Relaxed structures from a DFT study of SiN adsorbed on Ru(0001)

They can include metastable forms and reference structures, such as a clean host or a free molecule. Learned potentials proposed many of the starting structures, and made any amorphous part.

A slab (NRu64Si), relaxed in rev-vdW-DF2 with the first 32 atoms held:
66
Lattice="10.8425 0 0 -5.4212 9.3898 0 0 0 22.5" pbc="T T F"
Ru 0 1.565 6
Ru 2.711 1.565 6
Ru 5.421 1.565 6
Ru 8.132 1.565 6
Ru -1.355 3.912 6
Ru 1.355 3.912 6
Ru 4.066 3.912 6
Ru 6.777 3.912 6
Ru -2.711 6.26 6
Ru 0 6.26 6
Ru 2.711 6.26 6
Ru 5.421 6.26 6
Ru -4.066 8.607 6
Ru -1.355 8.607 6
Ru 1.355 8.607 6
Ru 4.066 8.607 6
Ru 1.355 0.783 8.138
Ru 4.066 0.783 8.138
Ru 6.777 0.783 8.138
Ru 9.487 0.783 8.138
Ru 0 3.13 8.138
Ru 2.711 3.13 8.138
Ru 5.421 3.13 8.138
Ru 8.132 3.13 8.138
Ru -1.355 5.477 8.138
Ru 1.355 5.477 8.138
Ru 4.066 5.477 8.138
Ru 6.777 5.477 8.138
Ru -2.711 7.825 8.138
Ru 0 7.825 8.138
Ru 2.711 7.825 8.138
Ru 5.421 7.825 8.138
Ru 6.784 3.915 10.221
Ru 0.006 1.561 10.269
Ru 2.719 1.563 10.268
Ru 5.428 1.567 10.288
Ru 8.137 1.567 10.292
Ru -1.345 3.914 10.261
Ru 1.365 3.904 10.275
Ru 4.066 3.913 10.256
Ru -2.717 6.252 10.281
Ru 0.016 6.264 10.27
Ru 2.708 6.263 10.27
Ru 5.444 6.251 10.283
Ru -4.059 8.602 10.266
Ru -1.346 8.602 10.276
Ru 1.363 8.6 10.252
Ru 4.071 8.602 10.276
Ru 1.359 0.778 12.326
Ru 4.054 0.774 12.341
Ru 9.506 0.776 12.342
Ru -0.014 3.134 12.33
Ru 2.732 3.132 12.332
Ru -1.302 5.511 12.321
Ru 1.357 5.461 12.33
Ru 4.025 5.506 12.322
Ru -2.719 7.806 12.337
Ru 0.001 7.83 12.329
Ru 2.721 7.832 12.328
Ru 5.435 7.805 12.336
Ru 6.779 0.758 12.393
Ru 5.344 3.091 12.382
Ru 8.214 3.093 12.383
Ru 6.78 5.524 12.426
N 6.782 3.906 13.58
Si 6.762 2.289 14.393

A slab (NRu64Si), relaxed in rev-vdW-DF2 with the first 32 atoms held:
66
Lattice="10.8425 0 0 -5.4212 9.3898 0 0 0 22.5" pbc="T T F"
Ru 0 1.565 6
Ru 2.711 1.565 6
Ru 5.421 1.565 6
Ru 8.132 1.565 6
Ru -1.355 3.912 6
Ru 1.355 3.912 6
Ru 4.066 3.912 6
Ru 6.777 3.912 6
Ru -2.711 6.26 6
Ru 0 6.26 6
Ru 2.711 6.26 6
Ru 5.421 6.26 6
Ru -4.066 8.607 6
Ru -1.355 8.607 6
Ru 1.355 8.607 6
Ru 4.066 8.607 6
Ru 1.355 0.783 8.138
Ru 4.066 0.783 8.138
Ru 6.777 0.783 8.138
Ru 9.487 0.783 8.138
Ru 0 3.13 8.138
Ru 2.711 3.13 8.138
Ru 5.421 3.13 8.138
Ru 8.132 3.13 8.138
Ru -1.355 5.477 8.138
Ru 1.355 5.477 8.138
Ru 4.066 5.477 8.138
Ru 6.777 5.477 8.138
Ru -2.711 7.825 8.138
Ru 0 7.825 8.138
Ru 2.711 7.825 8.138
Ru 5.421 7.825 8.138
Ru 4.065 3.923 10.248
Ru 0.003 1.564 10.268
Ru 2.723 1.565 10.27
Ru 5.424 1.552 10.263
Ru 8.143 1.551 10.262
Ru -1.343 3.924 10.25
Ru 1.363 3.903 10.271
Ru 6.783 3.911 10.26
Ru -2.704 6.246 10.275
Ru 5.43 6.246 10.277
Ru 0.007 6.262 10.278
Ru 2.717 6.26 10.279
Ru -4.059 8.604 10.262
Ru -1.344 8.603 10.271
Ru 1.361 8.601 10.261
Ru 4.068 8.604 10.273
Ru 1.357 0.783 12.325
Ru 4.026 0.755 12.335
Ru 9.53 0.762 12.335
Ru -0.018 3.132 12.322
Ru 2.734 3.135 12.323
Ru -1.329 5.489 12.332
Ru 1.356 5.468 12.332
Ru 4.05 5.488 12.335
Ru -2.715 7.829 12.328
Ru 0.006 7.837 12.333
Ru 2.712 7.835 12.329
Ru 5.428 7.827 12.327
Ru 6.78 0.827 12.415
Ru 5.385 3.105 12.381
Ru 8.172 3.107 12.382
Ru 6.781 5.539 12.404
N 6.776 2.335 13.763
Si 6.785 4.001 14.344
